Relaxed structures: Cs2MnF2I4

In Cs2MnF2I4, every Mn atom was replaced by V, Cr, Sn or Re. Each began in the structure of Cs2MnF2I4, and the atoms and the lattice relaxed within its symmetry.

Cs2MnF2I4 (I4/mmm), spin-polarized, unstable to distortion according to a learned potential, relaxed in r2SCAN (VASP) (doubtful):
{"group": "I4/mmm", "cell": {"a": 7.947, "c": 11.133}, "sites": [["Cs", "4d", 0, 0.5, 0.25], ["F", "4e", 0, 0, 0.1617], ["I", "8h", 0.2435, 0.2435, 0], ["Mn", "2a", 0, 0, 0]]}

Cs2MnF2I4 (I4/mmm), spin-polarized, unstable to distortion according to a learned potential, relaxed in BEEF-vdW (VASP):
{"group": "I4/mmm", "cell": {"a": 8.126, "c": 11.247}, "sites": [["Cs", "4d", 0, 0.5, 0.25], ["F", "4e", 0, 0, 0.1624], ["I", "8h", 0.2415, 0.2415, 0], ["Mn", "2a", 0, 0, 0]]}

Cs2VF2I4 (I4/mmm), spin-polarized, relaxed in PBEsol (VASP):
{"group": "I4/mmm", "cell": {"a": 8.179, "c": 10.327}, "sites": [["Cs", "4d", 0, 0.5, 0.25], ["F", "4e", 0, 0, 0.1708], ["I", "8h", 0.2374, 0.2374, 0], ["V", "2a", 0, 0, 0]]}

Cs2VF2I4 (I4/mmm), spin-polarized, relaxed in BEEF-vdW (VASP):
{"group": "I4/mmm", "cell": {"a": 8.523, "c": 10.643}, "sites": [["Cs", "4d", 0, 0.5, 0.25], ["F", "4e", 0, 0, 0.1683], ["I", "8h", 0.2338, 0.2338, 0], ["V", "2a", 0, 0, 0]]}

Cs2CrF2I4 (I4/mmm), spin-polarized, unstable to distortion according to a learned potential, relaxed in PBEsol (VASP):
{"group": "I4/mmm", "cell": {"a": 7.736, "c": 11.062}, "sites": [["Cr", "2a", 0, 0, 0], ["Cs", "4d", 0, 0.5, 0.25], ["F", "4e", 0, 0, 0.1635], ["I", "8h", 0.2467, 0.2467, 0]]}

Cs2CrF2I4 (I4/mmm), spin-polarized, unstable to distortion according to a learned potential, relaxed in BEEF-vdW (VASP):
{"group": "I4/mmm", "cell": {"a": 8.017, "c": 11.472}, "sites": [["Cr", "2a", 0, 0, 0], ["Cs", "4d", 0, 0.5, 0.25], ["F", "4e", 0, 0, 0.1614], ["I", "8h", 0.245, 0.245, 0]]}

Cs2SnF2I4 (I4/mmm), unstable to distortion according to a learned potential, relaxed in PBEsol (VASP):
{"group": "I4/mmm", "cell": {"a": 8.118, "c": 10.722}, "sites": [["Cs", "4d", 0, 0.5, 0.25], ["F", "4e", 0, 0, 0.1865], ["I", "8h", 0.2481, 0.2481, 0], ["Sn", "2a", 0, 0, 0]]}

Cs2SnF2I4 (I4/mmm), unstable to distortion according to a learned potential, relaxed in BEEF-vdW (VASP):
{"group": "I4/mmm", "cell": {"a": 8.438, "c": 11.04}, "sites": [["Cs", "4d", 0, 0.5, 0.25], ["F", "4e", 0, 0, 0.1847], ["I", "8h", 0.2439, 0.2439, 0], ["Sn", "2a", 0, 0, 0]]}

Cs2ReF2I4 (I4/mmm), spin-polarized, unstable to distortion according to a learned potential, relaxed in PBEsol (VASP):
{"group": "I4/mmm", "cell": {"a": 7.92, "c": 10.831}, "sites": [["Cs", "4d", 0, 0.5, 0.25], ["F", "4e", 0, 0, 0.1809], ["I", "8h", 0.2425, 0.2425, 0], ["Re", "2a", 0, 0, 0]]}

Cs2ReF2I4 (I4/mmm), spin-polarized, unstable to distortion according to a learned potential, relaxed in BEEF-vdW (VASP):
{"group": "I4/mmm", "cell": {"a": 8.241, "c": 11.142}, "sites": [["Cs", "4d", 0, 0.5, 0.25], ["F", "4e", 0, 0, 0.1783], ["I", "8h", 0.2382, 0.2382, 0], ["Re", "2a", 0, 0, 0]]}
